Relaxed structures: 6H SiC(0001)B on I41/amd CaCrO4(110)

4 cells of SiC(0001)B on 1 of CaCrO4(110), with [2-1-10] along [1-1-1]; the film is strained by +1.8% and −4.2% in the plane and +0.3% along its normal. The learned potential PET-MAD placed the film on the substrate, for up to three pairs of terminations. DFT then relaxed up to 6 Å on each side of the interface, with the rest of the substrate held and the rest of the film rigid, and the same atoms of each slab alone.

The strained slab of 6H SiC(0001)B alone (36 C and 36 Si atoms), relaxed in r2SCAN+rVV10:
72
Lattice="5.9858 0 0 -2.7164 5.3339 0 0 0 35.84" pbc="T T F"
C 2.761 0.085 6.917
C 5.808 0.068 6.984
C 1.443 2.711 6.986
Si 4.271 0.835 7.446
Si 0.061 3.732 7.446
Si 2.916 3.659 7.438
Si 1.314 0.971 7.459
C 1.277 0.993 9.399
C 4.275 1.007 9.357
C -0.091 3.649 9.357
C 2.932 3.647 9.363
Si 2.751 0.09 9.966
Si 5.762 0.087 9.966
Si 1.403 2.741 9.966
Si 4.398 2.749 9.984
C 2.785 0.068 11.864
C 5.771 0.068 11.866
C 1.424 2.742 11.866
C 4.418 2.737 11.871
Si -0.091 1.831 12.494
Si 2.902 1.831 12.494
Si -1.449 4.498 12.494
Si 1.544 4.498 12.494
C -0.082 1.827 14.376
C 2.911 1.827 14.376
C -1.44 4.494 14.376
C 1.553 4.494 14.376
Si 1.395 0.921 15.018
Si 4.388 0.921 15.018
Si 0.037 3.588 15.018
Si 3.03 3.588 15.018
C 1.411 0.912 16.905
C 4.404 0.912 16.905
C 0.053 3.579 16.905
C 3.045 3.579 16.905
Si -0.067 1.818 17.541
Si 2.926 1.818 17.541
Si -1.425 4.485 17.541
Si 1.568 4.485 17.541
C -0.078 1.825 19.423
C 2.915 1.825 19.423
C -1.436 4.492 19.423
C 1.556 4.492 19.423
Si 2.797 0.062 20.06
Si 5.79 0.062 20.06
Si 1.439 2.729 20.06
Si 4.432 2.729 20.06
C 2.788 0.068 21.942
C 5.78 0.068 21.942
C 1.429 2.735 21.942
C 4.422 2.735 21.942
Si 1.311 0.973 22.583
Si 4.303 0.973 22.583
Si -0.047 3.64 22.583
Si 2.945 3.64 22.583
C 4.288 0.982 24.45
C 1.294 1.007 24.491
C -0.048 3.64 24.49
C 2.908 3.639 24.489
Si 2.781 0.084 25.051
Si 5.762 0.078 25.053
Si 4.405 2.733 25.051
Si 1.411 2.748 25.243
C 2.789 0.059 26.919
C 5.803 0.051 26.916
C 4.428 2.736 26.919
Si -1.421 4.481 27.185
C 1.432 2.73 27.426
Si -0.264 1.719 27.785
Si 3.052 1.739 27.764
Si 1.565 4.702 27.784
C 4.349 0.944 28.905

The interface (36 C, 8 Ca, 8 Cr, 32 O and 36 Si atoms), relaxed in r2SCAN+rVV10:
120
Lattice="5.9858 0 0 -2.7164 5.3339 0 0 0 56" pbc="T T F"
O 4.767 1.315 7.12
O -1.49 4.009 7.111
Cr 4.626 2.664 8.012
Ca 0.272 5.333 8.188
O 3.267 2.35 8.924
O -0.013 2.98 8.938
O 1.309 0.356 9.707
O 1.951 4.981 9.716
Cr 5.985 0 10.626
Ca 1.634 2.667 10.587
O -0.249 1.328 11.543
O 3.524 4.003 11.539
O 2.731 1.326 12.229
O 0.539 4.006 12.232
Cr 2.993 0 13.152
Ca -1.358 2.667 13.152
O 4.31 0.377 14.078
O -1.04 4.957 14.078
O 0.318 2.29 14.778
O 2.952 3.044 14.778
Ca 0 0 15.704
Cr 1.635 2.667 15.704
O 1.897 1.322 16.63
O 1.373 4.011 16.63
O 4.889 1.322 17.33
O -1.62 4.011 17.33
Ca 2.993 0 18.256
Cr -1.358 2.667 18.256
O 3.311 2.29 19.182
O -0.041 3.044 19.182
O 1.317 0.377 19.881
O 1.952 4.957 19.881
Cr 0 0 20.807
Ca 1.635 2.667 20.807
O 3.53 3.986 21.715
O -0.245 1.32 21.768
O 2.766 1.367 22.425
O 0.567 3.968 22.466
Cr 2.957 0.001 23.322
Ca -1.362 2.678 23.305
O -1.161 4.941 24.101
O 4.22 0.379 24.332
O -0.055 2.549 25.608
Ca 0.011 0.292 25.711
O 2.127 1.264 26.002
O 3.534 3.431 25.977
Cr 1.761 2.732 26.392
Si -0.995 3.268 26.748
O 0.277 4.458 27.012
C -2.558 5.143 28.318
C -1.184 2.507 28.396
C 1.807 2.487 28.394
C 0.398 5.039 28.406
Si 4.687 0.685 28.904
Si 1.619 0.694 28.954
Si 3.303 3.431 29.004
Si 0.336 3.321 29.146
C 4.615 0.702 30.847
C 1.651 0.698 30.876
C 3.281 3.378 30.901
C 0.294 3.348 30.972
Si 0.16 1.576 31.534
Si 3.156 1.61 31.516
Si -1.194 4.278 31.538
Si 1.81 4.284 31.538
C 0.146 1.616 33.424
C 3.139 1.616 33.424
C -1.213 4.283 33.424
C 1.78 4.283 33.424
Si 1.623 0.71 34.06
Si 4.616 0.71 34.06
Si 0.265 3.377 34.06
Si 3.258 3.377 34.06
C 1.635 0.703 35.943
C 4.628 0.703 35.943
C 0.277 3.37 35.943
C 3.269 3.37 35.943
Si -1.24 2.465 36.58
Si 1.753 2.465 36.58
Si -2.598 5.132 36.58
Si 0.394 5.132 36.58
C -1.231 2.46 38.461
C 1.762 2.46 38.461
C -2.589 5.127 38.461
C 0.404 5.127 38.461
Si 0.246 1.555 39.103
Si 3.239 1.555 39.103
Si -1.112 4.222 39.103
Si 1.881 4.222 39.103
C 0.262 1.546 40.991
C 3.255 1.546 40.991
C -1.097 4.213 40.991
C 1.896 4.213 40.991
Si -1.216 2.451 41.626
Si 1.777 2.451 41.626
Si -2.574 5.119 41.626
Si 0.419 5.119 41.626
C -1.227 2.459 43.508
C 1.766 2.459 43.508
C -2.586 5.125 43.508
C 0.407 5.125 43.508
Si 1.648 0.696 44.146
Si 4.641 0.696 44.146
Si 0.29 3.363 44.146
Si 3.282 3.363 44.146
C 1.632 0.706 46.022
C 4.621 0.716 46.045
C 0.263 3.373 46.046
C 3.267 3.373 46.04
Si 1.783 4.283 46.589
Si 0.18 1.597 46.695
Si 3.119 1.603 46.695
Si -1.21 4.309 46.695
C 0.14 1.623 48.562
C 3.119 1.639 48.561
C -1.242 4.295 48.563
C 1.768 4.292 48.591
Si 4.603 0.768 48.844
Si 0.208 3.369 48.844
Si 3.295 3.357 48.824

The strained slab of 6H SiC(0001)B alone (36 C and 36 Si atoms), relaxed in r2SCAN+rVV10:
72
Lattice="5.9858 0 0 -2.7164 5.3339 0 0 0 34.56" pbc="T T F"
Si 0.21 1.562 6.62
C -1.175 2.411 7.519
C 1.669 2.378 7.507
C -2.571 5.226 7.506
C 0.43 5.096 7.586
Si 3.263 3.36 7.894
Si 1.751 0.618 8.232
Si 4.554 0.634 8.213
Si 0.292 3.447 8.213
C 3.242 3.372 9.92
C 1.615 0.7 10.088
C 4.62 0.708 10.081
C 0.255 3.353 10.081
Si 0.141 1.604 10.696
Si 3.135 1.624 10.667
Si -1.235 4.261 10.667
Si 1.783 4.267 10.666
C 0.12 1.617 12.567
C 3.112 1.617 12.567
C -1.239 4.284 12.567
C 1.754 4.284 12.567
Si 1.597 0.711 13.203
Si 4.59 0.711 13.203
Si 0.239 3.378 13.203
Si 3.232 3.378 13.203
C 1.609 0.704 15.085
C 4.601 0.704 15.085
C 0.25 3.371 15.085
C 3.243 3.371 15.085
Si 1.726 2.466 15.722
Si 4.719 2.466 15.722
Si 0.368 5.133 15.722
Si 3.361 5.133 15.722
C 1.736 2.461 17.604
C 4.729 2.461 17.604
C 0.377 5.128 17.604
C 3.37 5.128 17.604
Si 0.22 1.556 18.246
Si 3.212 1.556 18.246
Si -1.139 4.223 18.246
Si 1.854 4.223 18.246
C 0.235 1.547 20.134
C 3.228 1.547 20.134
C -1.123 4.214 20.134
C 1.87 4.214 20.134
Si -1.242 2.452 20.769
Si 1.75 2.452 20.769
Si -2.601 5.119 20.769
Si 0.392 5.119 20.769
C 1.739 2.459 22.651
C 4.732 2.459 22.651
C 0.381 5.126 22.651
C 3.374 5.126 22.651
Si 1.621 0.697 23.289
Si 4.614 0.697 23.289
Si 0.263 3.364 23.289
Si 3.256 3.364 23.289
C 1.606 0.707 25.165
C 4.595 0.717 25.188
C 0.236 3.374 25.189
C 3.241 3.374 25.183
Si 1.756 4.284 25.732
Si 0.153 1.598 25.838
Si 3.093 1.603 25.838
Si -1.236 4.31 25.838
C 0.114 1.623 27.705
C 3.093 1.64 27.704
C -1.268 4.296 27.706
C 1.742 4.293 27.734
Si 4.577 0.769 27.987
Si 0.182 3.37 27.987
Si 3.268 3.358 27.967

The interface (36 C, 8 Ca, 8 Cr, 32 O and 36 Si atoms), relaxed in r2SCAN+rVV10:
120
Lattice="5.9858 0 0 -2.7164 5.3339 0 0 0 57.6" pbc="T T F"
O 4.767 1.315 7.238
O -1.49 4.009 7.228
Cr 4.626 2.664 8.129
Ca 0.272 5.333 8.305
O 3.267 2.35 9.041
O -0.013 2.98 9.055
O 1.309 0.356 9.825
O 1.951 4.981 9.834
Cr 5.985 0 10.743
Ca 1.634 2.667 10.704
O -0.249 1.328 11.661
O 3.524 4.003 11.656
O 2.731 1.326 12.346
O 0.539 4.006 12.349
Cr 2.993 0 13.27
Ca -1.358 2.667 13.27
O 4.31 0.377 14.196
O -1.04 4.957 14.196
O 0.318 2.29 14.896
O 2.952 3.044 14.896
Ca 0 0 15.822
Cr 1.635 2.667 15.822
O 1.897 1.322 16.748
O 1.373 4.011 16.748
O 4.889 1.322 17.447
O -1.62 4.011 17.447
Ca 2.993 0 18.373
Cr -1.358 2.667 18.373
O 3.311 2.29 19.299
O -0.041 3.044 19.299
O 1.317 0.377 19.999
O 1.952 4.957 19.999
Cr 0 0 20.925
Ca 1.635 2.667 20.925
O 3.533 4 21.844
O -0.255 1.329 21.857
O 2.748 1.334 22.562
O 0.56 3.999 22.591
Cr 2.999 0.007 23.488
Ca -1.357 2.678 23.452
O 4.291 0.398 24.44
O -1.05 4.973 24.39
O 2.952 3.075 25.112
O 0.265 2.353 25.191
Ca 0.02 0.042 25.921
Cr 1.654 2.644 26.032
O 1.883 1.296 26.88
O 1.536 4.072 27.101
Si 1.444 4.165 28.761
C 1.392 2.53 29.731
C 0.092 5.026 29.73
C 2.911 5.006 29.683
C 4.397 2.396 29.923
Si 1.257 0.652 30.11
Si 4.259 0.69 30.456
Si -0.136 3.288 30.481
Si 2.957 3.278 30.479
C 1.236 0.664 32.164
C 4.231 0.66 32.336
C -0.12 3.334 32.35
C 2.874 3.333 32.345
Si 1.358 2.408 32.907
Si 4.353 2.423 32.944
Si -0.016 5.103 32.907
Si 3.009 5.101 32.908
C 1.38 2.412 34.809
C 4.373 2.412 34.809
C 0.022 5.079 34.809
C 3.015 5.079 34.809
Si -0.137 1.508 35.446
Si 2.856 1.508 35.446
Si -1.495 4.174 35.446
Si 1.498 4.174 35.446
C -0.128 1.503 37.328
C 2.865 1.503 37.328
C -1.486 4.17 37.328
C 1.507 4.17 37.328
Si 1.349 0.597 37.97
Si 4.342 0.597 37.97
Si -0.009 3.264 37.97
Si 2.984 3.264 37.97
C 1.365 0.588 39.858
C 4.358 0.588 39.858
C 0.007 3.255 39.858
C 3 3.255 39.858
Si -0.113 1.494 40.493
Si 2.88 1.494 40.493
Si -1.471 4.161 40.493
Si 1.522 4.161 40.493
C -0.124 1.501 42.375
C 2.869 1.501 42.375
C -1.482 4.168 42.375
C 1.511 4.168 42.375
Si 1.393 2.405 43.013
Si 4.386 2.405 43.013
Si 0.035 5.072 43.013
Si 3.028 5.072 43.013
C 1.384 2.41 44.894
C 4.377 2.41 44.894
C 0.026 5.077 44.894
C 3.018 5.077 44.894
Si 1.265 0.649 45.536
Si 4.258 0.649 45.536
Si -0.093 3.316 45.536
Si 2.9 3.316 45.536
C 1.251 0.661 47.434
C 4.235 0.662 47.436
C -0.111 3.326 47.423
C 2.883 3.322 47.434
Si 3.003 5.086 47.991
Si 1.374 2.416 48.074
Si 4.353 2.414 48.083
Si 0.01 5.096 48.084
C 1.399 2.398 49.963
C 4.391 2.415 49.961
C 0.024 5.059 49.962
C 3.032 5.064 49.991
Si -1.431 4.133 50.247
Si -0.118 1.53 50.262
Si 1.482 4.144 50.262

The strained slab of 6H SiC(0001)B alone (36 C and 36 Si atoms), relaxed in r2SCAN+rVV10:
72
Lattice="5.9858 0 0 -2.7164 5.3339 0 0 0 34.56" pbc="T T F"
Si -1.511 4.224 6.606
C 4.407 2.554 7.495
C -0.053 5.042 7.495
C 3.091 5.072 7.506
C 1.42 2.427 7.564
Si 4.261 0.686 7.888
Si 1.286 0.779 8.202
Si 0.029 3.28 8.224
Si 2.828 3.294 8.202
C 4.243 0.696 9.912
C 1.25 0.687 10.075
C -0.107 3.363 10.083
C 2.893 3.368 10.075
Si 2.994 5.131 10.648
Si 4.366 2.443 10.65
Si 1.376 2.454 10.684
Si 0.025 5.128 10.65
C 1.395 2.442 12.546
C 4.388 2.442 12.546
C 0.036 5.109 12.546
C 3.029 5.109 12.546
Si -0.122 1.537 13.183
Si 2.871 1.537 13.183
Si -1.48 4.204 13.183
Si 1.512 4.204 13.183
C -0.113 1.532 15.065
C 2.88 1.532 15.065
C -1.471 4.199 15.065
C 1.522 4.199 15.065
Si 1.364 0.627 15.707
Si 4.357 0.627 15.707
Si 0.006 3.294 15.707
Si 2.999 3.294 15.707
C 1.38 0.618 17.594
C 4.372 0.618 17.594
C 0.021 3.285 17.594
C 3.014 3.285 17.594
Si -0.098 1.524 18.23
Si 2.895 1.524 18.23
Si -1.456 4.191 18.23
Si 1.537 4.191 18.23
C -0.109 1.531 20.112
C 2.884 1.531 20.112
C -1.468 4.198 20.112
C 1.525 4.198 20.112
Si 1.407 2.435 20.75
Si 4.4 2.435 20.75
Si 0.049 5.102 20.75
Si 3.042 5.102 20.75
C 1.398 2.44 22.631
C 4.391 2.44 22.631
C 0.04 5.107 22.631
C 3.033 5.107 22.631
Si 1.28 0.679 23.273
Si 4.272 0.679 23.273
Si -0.079 3.346 23.273
Si 2.914 3.346 23.273
C 1.265 0.691 25.171
C 4.25 0.692 25.173
C -0.096 3.356 25.16
C 2.897 3.352 25.171
Si 3.018 5.116 25.727
Si 1.389 2.446 25.81
Si 4.368 2.444 25.82
Si 0.025 5.125 25.821
C 1.414 2.428 27.7
C 4.405 2.445 27.698
C 0.038 5.089 27.699
C 3.047 5.093 27.727
Si -0.103 1.56 27.999
Si -1.417 4.163 27.984
Si 1.497 4.174 27.999
